Relaxed structures from a DFT study of one W atom on free-standing monolayer 1H-WS2 with O in place of one S of the upper face

They can include metastable forms and reference structures, such as a clean host or a free molecule. Learned potentials proposed many of the starting structures, and made any amorphous part.

A slab (OS53W28, net moment 2 μB), relaxed in r2SCAN+rVV10:
82
Lattice="14.2655 8.2362 0 -14.2655 8.2362 0 0 0 17" pbc="T T F"
S 0.021 0.11 6.467
S -1.607 2.76 6.649
S 1.634 2.806 6.603
S -11.044 8.238 6.616
S 4.793 2.767 6.675
S -6.338 5.463 6.723
S -3.169 5.478 6.709
S 0.014 5.526 6.675
S 3.2 5.533 6.696
S 6.37 5.514 6.734
S -7.903 8.224 6.694
S -4.755 8.218 6.71
S -1.565 8.243 6.722
S 1.601 8.268 6.74
S 9.511 10.949 6.741
S -6.315 10.988 6.725
S 1.614 13.67 6.655
S 4.769 13.709 6.709
S 7.953 8.246 6.765
S 11.113 8.169 6.786
S 4.772 8.265 6.755
S -3.153 10.987 6.771
S -0.022 10.996 6.79
S 3.149 10.993 6.77
S 6.343 10.974 6.757
S -4.711 13.738 6.801
S -1.582 13.701 6.824
W 1.604 0.953 8.105
W 0.079 14.833 8.066
W -1.49 0.932 8.174
W 0.02 3.664 8.196
W 3.189 3.675 8.224
W -11.105 6.425 8.228
W -9.506 9.161 8.225
W -3.153 3.642 8.271
W -7.926 6.403 8.274
W -4.754 6.387 8.276
W -1.574 6.396 8.263
W 1.599 6.411 8.266
W 4.768 6.417 8.292
W 7.934 6.415 8.323
W -6.34 9.142 8.272
W -3.176 9.111 8.282
W 0.007 9.144 8.317
W 9.551 9.138 8.314
W 3.177 9.163 8.323
W 6.36 9.156 8.328
W -7.915 11.899 8.274
W -4.761 11.881 8.329
W 1.557 11.925 8.33
W 4.753 11.909 8.308
W 7.938 11.886 8.307
W -1.595 11.86 8.4
W -3.134 14.585 8.422
O 0.104 0.13 9.251
S 1.588 2.714 9.74
S -11.146 8.276 9.749
S -1.512 2.716 9.782
S 4.744 2.742 9.804
S -9.541 5.529 9.834
S -6.341 5.491 9.85
S -3.153 5.471 9.831
S 0.016 5.459 9.803
S 3.172 5.474 9.825
S -7.948 8.242 9.82
S -4.77 8.204 9.84
S 1.475 13.881 9.811
S -4.713 2.734 9.865
S 6.333 5.481 9.859
S 9.456 5.472 9.909
S -1.586 8.2 9.852
S 1.595 8.213 9.866
S 4.766 8.234 9.879
S 7.967 8.244 9.892
S -3.222 10.868 9.88
S -6.364 10.957 9.857
S 0.021 10.958 9.914
S 3.164 11.013 9.882
S 6.345 10.996 9.878
S 11.373 8.202 9.981
S -1.986 13.346 10.345
W -0.734 15.191 10.533

A slab (OS53W28, net moment 2 μB), relaxed in r2SCAN+rVV10:
82
Lattice="14.2655 8.2362 0 -14.2655 8.2362 0 0 0 17" pbc="T T F"
S -0.001 16.456 6.259
S -1.622 2.726 6.446
S 1.619 2.727 6.447
S -9.491 5.478 6.43
S 9.488 5.478 6.43
S -11.086 8.236 6.406
S 11.083 8.235 6.406
S -1.581 13.703 6.393
S 1.579 13.704 6.393
S -4.749 2.757 6.475
S 4.746 2.757 6.475
S -6.317 5.489 6.481
S -3.131 5.497 6.542
S 3.129 5.497 6.541
S 6.315 5.488 6.481
S -7.924 8.234 6.459
S -4.752 8.215 6.487
S -1.578 8.203 6.526
S 1.576 8.204 6.525
S 4.75 8.216 6.486
S 7.922 8.234 6.458
S -6.351 10.97 6.464
S -3.172 10.969 6.451
S -0.001 10.951 6.454
S 3.17 10.97 6.45
S 6.349 10.971 6.463
S -0.001 5.462 6.63
W -12.739 9.07 7.926
W 12.737 9.069 7.925
W -0.001 14.691 7.907
W -0.003 3.531 8.011
W -7.93 6.401 8.019
W 7.927 6.401 8.018
W -9.526 9.141 8.012
W -6.347 9.145 8.033
W 6.344 9.145 8.033
W 9.524 9.141 8.011
W -3.181 9.167 8.042
W 3.179 9.167 8.041
W -7.925 11.889 8.037
W -4.756 11.897 8.01
W -1.578 11.907 7.997
W 1.576 11.907 7.997
W 4.754 11.898 8.01
W 7.923 11.89 8.037
W -3.163 14.631 7.963
W 3.161 14.632 7.964
W -3.172 3.643 8.057
W 3.169 3.644 8.057
W -4.751 6.398 8.072
W 4.749 6.399 8.071
W -0.001 9.165 8.067
W -1.584 6.423 8.154
W 1.584 6.424 8.152
O -0.001 16.43 9.004
S -11.158 8.202 9.531
S 11.155 8.201 9.531
S -1.547 13.781 9.521
S 1.544 13.781 9.522
S -1.614 2.59 9.599
S 1.61 2.593 9.6
S -6.362 5.483 9.604
S 6.36 5.483 9.604
S -7.948 8.228 9.585
S -4.767 8.246 9.611
S 4.765 8.246 9.611
S 7.946 8.228 9.584
S -1.623 8.319 9.64
S 1.622 8.319 9.639
S -9.502 10.952 9.598
S -6.331 10.981 9.59
S -3.165 11.019 9.579
S -0.001 11.027 9.585
S 3.163 11.019 9.579
S 6.328 10.981 9.589
S 9.5 10.951 9.597
S -4.731 13.733 9.56
S 4.729 13.733 9.56
S -3.185 5.459 9.661
S 3.183 5.46 9.66
S 0.001 5.971 10.046
W -0.005 3.865 10.741

A slab (OS53W28, net moment 4 μB), relaxed in r2SCAN+rVV10:
82
Lattice="14.2655 8.2362 0 -14.2655 8.2362 0 0 0 17" pbc="T T F"
S -0.001 0.004 6.03
S -1.594 2.746 6.167
S 1.591 2.746 6.167
S -4.766 2.754 6.181
S 4.764 2.754 6.181
S -9.511 5.493 6.178
S -6.343 5.499 6.194
S -3.175 5.497 6.19
S -0.001 5.489 6.193
S 3.172 5.497 6.19
S 6.341 5.499 6.194
S 9.509 5.493 6.178
S -7.929 8.246 6.191
S -4.755 8.242 6.2
S -1.586 8.234 6.203
S 1.583 8.234 6.203
S 4.753 8.242 6.2
S 7.927 8.246 6.191
S -11.097 8.253 6.154
S 11.094 8.253 6.154
S -6.336 10.985 6.193
S -3.165 10.983 6.194
S -0.001 10.977 6.191
S 3.163 10.983 6.194
S 6.334 10.985 6.193
S -1.574 13.722 6.155
S 1.572 13.722 6.155
W 1.531 0.883 7.672
W -0.001 3.641 7.743
W -3.175 3.657 7.732
W 3.173 3.657 7.732
W -11.113 6.419 7.72
W 11.111 6.419 7.72
W 12.733 9.119 7.672
W -9.528 9.16 7.743
W 9.526 9.16 7.743
W -1.577 11.912 7.747
W 1.574 11.912 7.747
W -0.001 14.708 7.672
W -6.346 3.666 7.754
W 6.344 3.666 7.754
W -7.936 6.414 7.751
W -4.757 6.41 7.76
W -1.586 6.397 7.761
W 1.584 6.397 7.761
W 4.755 6.41 7.76
W 7.934 6.414 7.751
W -6.345 9.157 7.759
W -3.169 9.157 7.763
W -0.001 9.153 7.763
W 3.167 9.157 7.763
W 6.343 9.157 7.759
W -4.749 11.906 7.753
W 4.746 11.906 7.753
O -0.001 16.468 8.773
S -4.749 2.747 9.31
S -1.547 2.666 9.325
S 1.545 2.666 9.326
S 4.747 2.747 9.31
S -9.536 5.51 9.304
S -6.35 5.497 9.317
S -3.17 5.474 9.318
S -0.001 5.467 9.321
S 3.168 5.474 9.318
S 6.348 5.497 9.317
S 9.534 5.51 9.304
S -11.164 8.242 9.281
S -7.947 8.245 9.314
S -4.758 8.241 9.324
S -1.586 8.233 9.325
S 1.584 8.233 9.325
S 4.756 8.241 9.324
S 7.945 8.245 9.314
S 11.161 8.242 9.281
S -6.336 10.991 9.319
S -3.16 11.001 9.318
S -0.001 10.998 9.317
S 3.158 11.001 9.318
S 6.334 10.991 9.319
S -1.547 13.789 9.28
S 1.545 13.789 9.28
W -0.001 1.513 10.97

A slab (OS53W28, net moment 2 μB), relaxed in r2SCAN+rVV10:
82
Lattice="14.2655 8.2362 0 -14.2655 8.2362 0 0 0 17" pbc="T T F"
W -1.424 0.821 6.28
S -13.86 8.003 6.981
S -1.638 2.827 7.478
S 1.602 2.76 7.466
S -0.007 5.521 7.544
S 9.48 5.481 7.544
S -11.019 8.247 7.494
S 10.996 8.24 7.479
S -1.59 13.704 7.466
S 1.613 13.655 7.494
S -4.795 2.768 7.573
S -9.491 5.479 7.556
S -6.349 5.5 7.595
S -3.198 5.511 7.581
S 3.172 5.503 7.56
S 6.332 5.498 7.578
S -7.914 8.238 7.579
S -4.764 8.241 7.592
S -1.596 8.239 7.578
S 1.584 8.244 7.577
S 4.746 8.24 7.592
S 7.892 8.249 7.581
S -9.494 10.989 7.554
S -6.348 10.977 7.577
S -3.18 10.973 7.56
S 0.001 10.963 7.554
S 3.174 10.97 7.578
S 6.327 10.983 7.595
W -12.722 9.114 8.939
W 0.011 14.697 8.939
W -1.601 0.923 9.017
W 0.008 3.648 9.059
W 3.158 3.646 9.09
W -3.201 3.667 9.129
W 6.335 3.665 9.137
W -11.109 6.413 9.065
W -7.939 6.413 9.146
W -1.593 6.403 9.133
W 1.578 6.404 9.124
W 4.745 6.403 9.144
W 7.924 6.413 9.133
W -9.516 9.158 9.118
W -3.173 9.16 9.144
W -0.007 9.153 9.137
W 9.488 9.173 9.129
W -4.757 11.903 9.124
W -1.579 11.913 9.09
W 1.575 11.898 9.117
W 4.741 11.904 9.146
W -3.156 14.641 9.059
W -6.357 3.669 9.156
W -4.766 6.416 9.159
W -6.348 9.158 9.153
W 3.16 9.154 9.153
W 6.326 9.154 9.159
O -0.034 0.019 9.946
S 1.541 2.648 10.59
S -1.55 2.701 10.627
S -11.2 8.249 10.608
S 11.15 8.227 10.628
S -1.523 13.814 10.59
S 1.521 13.81 10.608
S -4.758 2.746 10.711
S 4.724 2.746 10.681
S 0.001 5.446 10.666
S -9.559 5.518 10.685
S -6.359 5.502 10.72
S -3.168 5.484 10.708
S 3.148 5.457 10.684
S 6.341 5.493 10.702
S 9.549 5.512 10.666
S -7.955 8.247 10.707
S -1.587 8.233 10.702
S 1.57 8.227 10.703
S 4.74 8.23 10.718
S 7.931 8.236 10.709
S -4.758 8.252 10.718
S -6.34 10.998 10.703
S -3.153 11.017 10.684
S -0.017 11.007 10.681
S 3.145 11.001 10.707
S 6.321 10.991 10.72

A slab (OS53W28, net moment 2 μB), relaxed in r2SCAN+rVV10:
82
Lattice="14.2655 8.2362 0 -14.2655 8.2362 0 0 0 17" pbc="T T F"
S 10.848 8.092 6.588
S 0.138 16.379 6.725
S -4.758 2.8 6.842
S -1.597 3.007 6.815
S -4.798 13.687 6.849
S -1.536 13.685 6.805
S 1.628 13.663 6.834
S 4.784 13.695 6.847
S -6.35 5.503 6.857
S 6.298 5.469 6.926
S -3.189 5.565 6.898
S -11.049 8.22 6.863
S 1.588 8.209 6.917
S 4.741 8.179 6.912
S 7.879 8.223 6.858
S -7.937 8.254 6.894
S -4.776 8.285 6.872
S -1.593 8.258 6.89
S 3.192 10.93 6.86
S 6.34 10.946 6.862
S -6.39 10.999 6.903
S -3.188 10.994 6.87
S 0.003 10.953 6.861
S 4.677 2.756 6.967
S 3.133 5.412 6.983
S 0 5.517 6.96
S 1.466 2.682 7.1
W 12.577 9.152 7.789
W 9.527 9.175 8.341
W -3.132 14.627 8.321
W -7.927 6.396 8.429
W 7.927 6.404 8.438
W -4.792 6.46 8.429
W 6.336 9.132 8.447
W -3.182 9.184 8.444
W -4.769 11.903 8.443
W -1.577 11.905 8.413
W 1.61 11.855 8.412
W 4.768 11.868 8.421
W 7.915 11.895 8.416
W 0.063 14.599 8.383
W 3.211 14.599 8.414
W -3.213 3.744 8.47
W 6.31 3.654 8.5
W 1.578 6.416 8.519
W 4.735 6.377 8.509
W -1.6 6.47 8.486
W -12.62 8.918 8.534
W -9.515 9.132 8.483
W 3.179 9.135 8.462
W -6.354 9.172 8.455
W -0.006 9.16 8.455
W 3.101 3.603 8.566
W -0.133 3.791 8.651
S 11.377 8.352 9.722
O 0.429 16.088 9.772
W -0.681 1.268 9.872
S -1.552 13.773 9.938
S -6.352 5.486 9.988
S 6.362 5.497 10.047
S 9.57 5.535 9.958
S -3.254 5.599 10.01
S -7.911 8.214 10.017
S 4.765 8.231 10.038
S -4.77 8.274 10.009
S -1.608 8.301 10.031
S 1.586 8.275 10.042
S 7.991 8.254 9.966
S -6.339 10.993 10.033
S -3.165 11.019 9.999
S 0.002 11.002 9.99
S 3.187 10.973 9.999
S 6.349 10.97 9.993
S 9.493 10.969 9.969
S 1.615 13.663 9.962
S 4.775 13.686 9.988
S 3.147 5.465 10.096
S -0.015 5.643 10.117
S -11.014 8.124 10.064
S -9.53 10.946 10.08
S 1.43 2.589 10.172
S -1.74 3.276 10.412

A slab (OS53W28, net moment 2 μB), relaxed in r2SCAN+rVV10:
82
Lattice="14.2655 8.2362 0 -14.2655 8.2362 0 0 0 17" pbc="T T F"
S -0.042 0.034 5.853
S 1.667 2.682 5.873
S -1.601 2.772 5.891
S -0.001 5.556 5.94
S 9.427 10.927 5.907
S -6.343 5.512 6.001
S -3.178 5.547 5.96
S 3.172 5.504 5.992
S 6.347 5.493 6.021
S 9.527 5.507 6.027
S -11.087 8.231 5.967
S -7.914 8.245 6.016
S -4.756 8.237 6.045
S 1.583 8.236 6.035
S 4.74 8.24 6.021
S 7.917 8.224 6.006
S -1.59 8.258 6.038
S 11.138 8.286 5.995
S -9.476 10.98 5.993
S -6.319 10.988 6.038
S -0.011 10.988 6.043
S 3.142 10.988 6.029
S 6.303 10.976 6
S -1.574 13.743 6.013
S 1.55 13.739 6.002
S 4.748 13.727 6.003
S -3.162 10.995 6.051
W -3.242 3.662 7.417
W 0.067 3.663 7.386
W 1.522 0.884 7.461
W -1.521 1.016 7.518
W 3.173 3.643 7.52
W -11.115 6.42 7.549
W 9.525 9.157 7.539
W 7.907 11.895 7.532
W -0.014 14.754 7.519
W 6.345 3.662 7.584
W -7.935 6.411 7.572
W -4.752 6.381 7.58
W -1.586 6.393 7.561
W 1.579 6.374 7.565
W 4.751 6.404 7.577
W 7.933 6.414 7.583
W 11.123 6.457 7.568
W -9.522 9.152 7.557
W -6.342 9.154 7.601
W -3.171 9.155 7.611
W -0.003 9.151 7.605
W 3.162 9.156 7.596
W 6.335 9.151 7.572
W -4.743 11.918 7.605
W -1.577 11.928 7.604
W 1.566 11.923 7.591
W 4.738 11.904 7.576
O -0.006 0.072 8.576
S 1.54 2.684 9.028
S -4.748 2.745 9.065
S 4.73 2.741 9.119
S -9.536 5.507 9.128
S -6.353 5.471 9.125
S 3.163 5.451 9.119
S 6.34 5.495 9.144
S 9.54 5.538 9.148
S -7.952 8.237 9.142
S 1.583 8.206 9.149
S 4.757 8.234 9.146
S -11.172 8.256 9.088
S 7.947 8.253 9.127
S 11.193 8.334 9.104
S 6.341 10.988 9.124
S -1.547 13.823 9.132
S 1.54 13.811 9.118
S -3.103 5.402 9.174
S -0.056 5.401 9.16
S -4.758 8.213 9.158
S -1.585 8.217 9.154
S -6.339 10.993 9.159
S -3.161 11.004 9.17
S 0 11 9.165
S 3.156 11.002 9.152
W -1.551 3.43 9.391
S -1.479 2.209 11.147

A slab (OS53W28, net moment 2 μB), relaxed in r2SCAN+rVV10:
82
Lattice="14.2655 8.2362 0 -14.2655 8.2362 0 0 0 17" pbc="T T F"
S -14.169 8.18 5.802
S -1.562 2.777 5.903
S 10.967 8.195 5.911
S 1.63 2.74 6.013
S -0.012 5.558 6.019
S -1.57 13.702 6.031
S -4.723 2.769 6.091
S 4.747 2.757 6.136
S -3.163 5.448 6.119
S -9.486 5.481 6.109
S -6.326 5.488 6.132
S 3.184 5.468 6.11
S 6.333 5.475 6.13
S -11.057 8.237 6.055
S -7.916 8.236 6.138
S -4.753 8.22 6.142
S -1.596 8.246 6.109
S 4.754 8.227 6.128
S 7.896 8.229 6.095
S 1.592 8.251 6.104
S -6.348 10.968 6.143
S -3.176 10.974 6.117
S 0.005 10.977 6.099
S 3.182 10.981 6.118
S 6.358 10.98 6.125
S -4.777 13.699 6.087
S 1.59 13.704 6.059
W 12.713 9.067 7.253
W 1.525 0.886 7.514
W 0.013 3.653 7.53
W -0.006 14.714 7.539
W -3.045 3.567 7.642
W -1.582 6.392 7.648
W 1.584 6.397 7.638
W 11.118 6.424 7.575
W 9.528 9.161 7.603
W 3.157 14.645 7.631
W 3.118 3.644 7.67
W -6.307 3.654 7.68
W 6.334 3.656 7.706
W -7.92 6.401 7.692
W -4.733 6.375 7.693
W 4.751 6.394 7.691
W 7.932 6.405 7.668
W -6.337 9.141 7.708
W 6.347 9.147 7.683
W -9.531 9.15 7.679
W -3.164 9.151 7.689
W -0.001 9.153 7.668
W 3.169 9.153 7.683
W -4.75 11.901 7.683
W -1.575 11.914 7.651
W 1.58 11.91 7.661
W 4.764 11.897 7.683
O -0.091 0.126 8.597
S 11.255 8.335 9.067
S -4.657 2.717 9.206
S 4.708 2.738 9.246
S -3.109 5.396 9.217
S -0.001 5.437 9.158
S 3.136 5.473 9.233
S 9.565 5.534 9.204
S -11.198 8.241 9.168
S -1.575 8.216 9.232
S 1.576 8.218 9.226
S 4.755 8.234 9.248
S 7.974 8.248 9.213
S -3.148 11.004 9.238
S -0.002 10.999 9.225
S 3.161 10.997 9.239
S 6.364 10.979 9.246
S 4.728 13.738 9.231
S -1.549 13.814 9.152
S 1.526 13.801 9.173
S 1.405 2.588 9.263
S -6.322 5.472 9.255
S 6.351 5.498 9.254
S -7.948 8.232 9.257
S -4.735 8.213 9.26
S -6.331 10.984 9.262
W -0.987 2.096 9.41
S -1.83 2.907 11.198

A slab (OS53W28, net moment 2 μB), relaxed in r2SCAN+rVV10:
82
Lattice="14.2655 8.2362 0 -14.2655 8.2362 0 0 0 17" pbc="T T F"
S 0.007 0.012 5.994
S -1.578 2.739 6.032
S 1.641 2.774 6.071
S 0.009 5.5 6.105
S -11.075 8.238 6.09
S 11.033 8.209 6.061
S -1.55 13.732 6.131
S 1.551 13.735 6.136
S -4.713 2.772 6.178
S 4.762 2.764 6.174
S -3.172 5.433 6.177
S -6.331 5.484 6.185
S 3.193 5.482 6.176
S 6.339 5.488 6.187
S -7.916 8.235 6.175
S -4.747 8.222 6.19
S -1.585 8.229 6.174
S 1.593 8.239 6.176
S 4.757 8.238 6.195
S 7.913 8.238 6.174
S -6.337 10.974 6.189
S -3.16 10.979 6.181
S 0.004 10.981 6.177
S 3.168 10.986 6.186
S 6.352 10.984 6.19
S -4.767 13.708 6.161
S 4.76 13.722 6.167
W 12.699 9.135 7.528
W 1.541 0.937 7.558
W 0.01 3.595 7.565
W -3.07 3.593 7.729
W -6.32 3.661 7.748
W 3.163 3.651 7.731
W -11.127 6.427 7.689
W -7.927 6.406 7.738
W -4.744 6.384 7.749
W -1.58 6.367 7.711
W 1.584 6.384 7.714
W 7.933 6.406 7.737
W 11.113 6.417 7.679
W -6.338 9.143 7.75
W -3.16 9.145 7.745
W 0.003 9.146 7.737
W -9.53 9.155 7.711
W 9.534 9.153 7.707
W -4.746 11.896 7.742
W -1.57 11.916 7.731
W 1.574 11.918 7.735
W 4.755 11.904 7.744
W -0.006 14.748 7.659
W 4.759 6.403 7.755
W 3.167 9.153 7.751
W 6.348 9.153 7.752
W -7.922 11.895 7.753
S -0.014 5.374 9.213
S -11.205 8.266 9.208
S 11.179 8.259 9.198
S -1.548 13.816 9.248
S 1.441 2.648 9.293
S -4.688 2.724 9.283
S -3.127 5.429 9.281
S -9.546 5.517 9.282
S -6.337 5.487 9.31
S 3.153 5.478 9.298
S 6.353 5.492 9.313
S -7.954 8.238 9.296
S -4.743 8.222 9.309
S -1.574 8.2 9.291
S 1.575 8.209 9.298
S 4.756 8.24 9.315
S 7.96 8.243 9.295
S -9.526 10.966 9.297
S -6.33 10.978 9.31
S -3.15 10.993 9.301
S 0.001 10.992 9.299
S 3.159 11.002 9.305
S 6.351 10.989 9.31
S -4.718 13.747 9.281
S 1.534 13.82 9.25
W -0.517 1.48 9.896
O 14.133 8.253 10.706
S -1.816 2.81 11.006

A slab (OS53W28, net moment 2 μB), relaxed in r2SCAN+rVV10:
82
Lattice="14.2655 8.2362 0 -14.2655 8.2362 0 0 0 17" pbc="T T F"
S -10.804 8.063 6.804
S -14.082 8.154 6.77
S -1.567 3.011 6.949
S -3.148 5.716 6.938
S 0.004 5.724 6.929
S 7.693 8.07 6.905
S 10.91 8.124 6.939
S 1.657 13.67 6.942
S 1.505 2.651 6.995
S -6.255 5.443 7.008
S 3.122 5.447 7.001
S 6.247 5.399 6.991
S -7.814 8.184 6.982
S 4.68 8.184 7.003
S -4.727 8.299 7.015
S 1.588 8.299 7.009
S -1.575 8.371 7.014
S -9.533 10.928 6.975
S 6.401 10.912 7.001
S -6.356 10.965 6.996
S -3.164 11.034 7.013
S 0.022 11.024 7.001
S 3.212 10.964 6.988
S 4.89 13.617 6.958
S -4.825 13.675 6.987
S -1.552 13.739 6.974
S 9.623 10.884 7.069
W -0.293 1.529 8.434
W -12.305 8.806 8.401
W 3.136 3.585 8.534
W 0.001 4.046 8.55
W -9.43 9.069 8.522
W 11.44 9.781 8.524
W 1.64 11.903 8.548
W -3.205 14.568 8.532
W 3.313 14.553 8.492
W 0.084 14.652 8.466
W -3.129 4.049 8.572
W -7.845 6.349 8.55
W 4.692 6.344 8.568
W 7.801 6.313 8.562
W -4.724 6.477 8.583
W 1.583 6.473 8.575
W -1.57 6.567 8.586
W 9.151 8.835 8.554
W 6.267 9.067 8.569
W -6.314 9.158 8.572
W -3.159 9.233 8.589
W 0.019 9.228 8.583
W 3.163 9.163 8.574
W -7.972 11.828 8.558
W 4.821 11.833 8.553
W 7.981 11.838 8.566
W -4.791 11.893 8.569
W -1.555 11.954 8.563
O -13.964 8.157 9.53
S 1.474 2.562 9.986
S 9.619 10.876 10.049
S -1.537 2.912 10.12
S -6.284 5.443 10.127
S 3.122 5.412 10.118
S 6.25 5.392 10.137
S -10.93 8.081 10.138
S 10.948 8.135 10.123
S -7.866 8.185 10.119
S 4.685 8.181 10.141
S -9.562 10.901 10.101
S 6.39 10.924 10.125
S -6.368 10.972 10.14
S 3.207 10.993 10.132
S -3.158 11.061 10.14
S 0.035 11.058 10.133
S -4.803 13.697 10.122
S 4.842 13.652 10.105
S -1.51 13.831 10.074
S 1.642 13.757 10.069
S -3.147 5.697 10.23
S 0.012 5.686 10.218
S 7.709 8.071 10.221
S -4.742 8.301 10.154
S 1.594 8.296 10.15
S -1.569 8.372 10.164

A slab (OS53W28, net moment 2 μB), relaxed in r2SCAN+rVV10:
82
Lattice="14.2655 8.2362 0 -14.2655 8.2362 0 0 0 17" pbc="T T F"
S 0 16.029 5.794
W -0.001 0.758 7.568
S -1.533 2.679 7.936
S 1.53 2.678 7.935
S -9.512 5.501 8.018
S -6.345 5.49 8.022
S -3.174 5.464 8.009
S -0.001 5.484 7.992
S 3.172 5.464 8.009
S 6.343 5.49 8.022
S 9.509 5.501 8.018
S -7.939 8.242 8.037
S -4.758 8.242 8.014
S -1.589 8.242 7.994
S 1.587 8.242 7.994
S 4.756 8.242 8.014
S 7.937 8.242 8.037
S -11.104 8.251 8.05
S 11.103 8.251 8.05
S -9.503 10.963 8.029
S -6.343 10.982 8.024
S -3.163 11.011 8.001
S -0.001 11.01 7.985
S 3.16 11.011 8.001
S 6.341 10.982 8.024
S 9.501 10.963 8.029
S -1.556 13.808 7.98
S 1.553 13.808 7.98
W -0.001 9.167 9.55
W -1.565 11.947 9.549
W 1.563 11.947 9.549
W -0.001 14.856 9.477
W -3.159 3.619 9.574
W -0.001 3.639 9.559
W 3.157 3.619 9.574
W -6.338 3.661 9.589
W 6.336 3.661 9.589
W -11.11 6.418 9.575
W -7.928 6.407 9.591
W -4.75 6.403 9.573
W -1.584 6.399 9.553
W 1.582 6.399 9.553
W 4.748 6.403 9.572
W 7.925 6.407 9.591
W 11.108 6.418 9.575
W -12.695 9.126 9.635
W 12.693 9.126 9.636
W -9.52 9.153 9.615
W -6.339 9.152 9.587
W -3.163 9.168 9.562
W 3.16 9.169 9.562
W 6.337 9.152 9.587
W 9.518 9.153 9.615
W -4.75 11.906 9.574
W 4.748 11.906 9.574
O -0.001 0.043 10.692
S -6.332 5.495 11.148
S -3.16 5.469 11.122
S -0.001 5.484 11.112
S 3.158 5.469 11.121
S 6.33 5.496 11.147
S -4.736 8.241 11.134
S -1.578 8.241 11.114
S 1.576 8.241 11.114
S 4.734 8.241 11.134
S -6.332 10.987 11.146
S -3.14 11.013 11.121
S -0.001 11.013 11.108
S 3.138 11.013 11.121
S 6.33 10.987 11.146
S -4.741 13.727 11.141
S 4.739 13.727 11.141
S -1.509 13.821 11.088
S 1.507 13.821 11.088
S -1.554 2.737 11.159
S 1.552 2.736 11.158
S -4.74 2.756 11.158
S 4.738 2.756 11.158
S -11.1 8.186 11.205
S -7.919 8.235 11.16
S 7.917 8.235 11.16
S 11.097 8.186 11.205

A slab (OS53W28, net moment 2 μB), relaxed in r2SCAN+rVV10:
82
Lattice="14.2655 8.2362 0 -14.2655 8.2362 0 0 0 17" pbc="T T F"
S -0.001 10.959 6.634
S -1.707 13.674 6.607
S 1.704 13.674 6.607
S -1.591 2.727 6.72
S 1.589 2.727 6.72
S -9.502 5.5 6.718
S -6.355 5.48 6.709
S -3.187 5.484 6.683
S -0.001 5.488 6.67
S 3.185 5.484 6.683
S 6.353 5.481 6.709
S 9.5 5.5 6.719
S -7.963 8.237 6.728
S -4.794 8.223 6.687
S -1.602 8.224 6.653
S 1.6 8.224 6.654
S 4.791 8.223 6.687
S 7.96 8.237 6.728
S -3.217 10.948 6.657
S 3.215 10.948 6.657
S -9.515 10.962 6.723
S -6.36 10.974 6.706
S 6.358 10.974 6.706
S 9.512 10.962 6.723
S -11.146 8.261 6.767
S 11.143 8.261 6.767
S -0.001 16.401 6.821
W -0.001 14.348 8.096
W -1.591 6.409 8.23
W 1.588 6.409 8.23
W -3.188 9.132 8.23
W -0.001 9.138 8.203
W 3.186 9.132 8.23
W -1.629 11.861 8.2
W 1.626 11.861 8.2
W -1.549 0.974 8.342
W 1.547 0.974 8.342
W -3.176 3.677 8.269
W -0.001 3.686 8.261
W 3.173 3.678 8.27
W -7.927 6.403 8.284
W -4.766 6.402 8.256
W 4.764 6.402 8.256
W 7.924 6.403 8.284
W -6.358 9.146 8.271
W 6.356 9.146 8.272
W -9.536 9.151 8.311
W 9.534 9.15 8.311
W -7.931 11.891 8.278
W -4.763 11.88 8.258
W 4.76 11.88 8.258
W 7.928 11.891 8.279
W -3.169 14.635 8.282
W 3.167 14.635 8.282
S -0.001 10.962 9.748
O -0.002 0.645 9.771
S -6.335 5.488 9.838
S -3.169 5.516 9.815
S -0.001 5.524 9.803
S 3.166 5.517 9.815
S 6.333 5.488 9.838
S -4.758 8.23 9.816
S -1.581 8.239 9.782
S 1.579 8.239 9.782
S 4.756 8.23 9.816
S -3.174 10.947 9.799
S 3.172 10.947 9.799
S -6.341 10.975 9.834
S 6.338 10.975 9.835
S -4.763 13.707 9.835
S 4.761 13.707 9.835
S -4.749 2.759 9.85
S -1.599 2.832 9.85
S 1.596 2.832 9.85
S 4.747 2.759 9.85
S -11.153 8.231 9.884
S -7.933 8.232 9.853
S 7.931 8.232 9.853
S 11.151 8.231 9.884
S -1.642 13.645 9.863
S 1.64 13.645 9.863
W -0.001 15.352 10.393

A slab (OS53W28, net moment 2 μB), relaxed in r2SCAN+rVV10:
82
Lattice="14.2655 8.2362 0 -14.2655 8.2362 0 0 0 17" pbc="T T F"
S -0.016 0.2 6.758
S -1.616 3.005 6.836
S 1.584 3.006 6.836
S -5.014 13.559 6.927
S -1.814 13.605 6.939
S 1.782 13.606 6.939
S 4.982 13.559 6.927
S -6.281 5.44 7.027
S 6.249 5.44 7.027
S -3.196 5.563 7.002
S 3.164 5.563 7.003
S -0.016 5.659 6.966
S -11.188 8.157 7.009
S -7.98 8.172 7.026
S -4.814 8.223 7.027
S 4.781 8.223 7.027
S 7.948 8.172 7.026
S 11.156 8.157 7.008
S -1.627 8.293 7.015
S 1.595 8.293 7.015
S -9.567 10.935 7.008
S -6.457 10.886 7.027
S -3.269 10.934 7.021
S 3.237 10.934 7.02
S 6.424 10.886 7.026
S 9.534 10.935 7.008
S -0.016 10.985 7.011
W -1.524 1.321 8.428
W 1.492 1.322 8.428
W -1.27 15.326 8.43
W 1.239 15.326 8.43
W -3.161 3.72 8.547
W 3.128 3.72 8.547
W -0.016 3.828 8.499
W -7.868 6.324 8.594
W 7.836 6.325 8.594
W -4.758 6.408 8.595
W 4.725 6.409 8.595
W -1.608 6.474 8.567
W 1.575 6.474 8.567
W -9.587 9.096 8.561
W -6.419 9.085 8.601
W -3.24 9.143 8.593
W 3.207 9.143 8.593
W 6.387 9.085 8.6
W 9.555 9.096 8.56
W -0.016 9.178 8.578
W -8.015 11.839 8.592
W -4.903 11.811 8.593
W -1.643 11.821 8.565
W 1.611 11.822 8.564
W 4.871 11.811 8.593
W 7.983 11.839 8.592
W -3.545 14.342 8.553
W 3.513 14.342 8.553
O -0.016 0.268 9.508
S -11.316 8.157 9.998
S 11.284 8.157 9.998
S 4.651 2.686 10.128
S -1.552 2.898 10.145
S 1.519 2.898 10.146
S -3.166 5.522 10.142
S 3.133 5.522 10.142
S -0.016 5.592 10.122
S -8.019 8.179 10.148
S 7.986 8.179 10.147
S -1.614 8.274 10.145
S 1.581 8.274 10.145
S 9.582 10.922 10.127
S -3.243 10.954 10.149
S -0.016 10.993 10.13
S 3.211 10.954 10.149
S -1.698 13.682 10.086
S 1.666 13.682 10.086
S -6.282 5.435 10.166
S 6.25 5.436 10.166
S -4.807 8.22 10.171
S 4.774 8.22 10.171
S -6.459 10.894 10.17
S 6.427 10.894 10.17
S -4.968 13.579 10.241
S 4.936 13.578 10.242
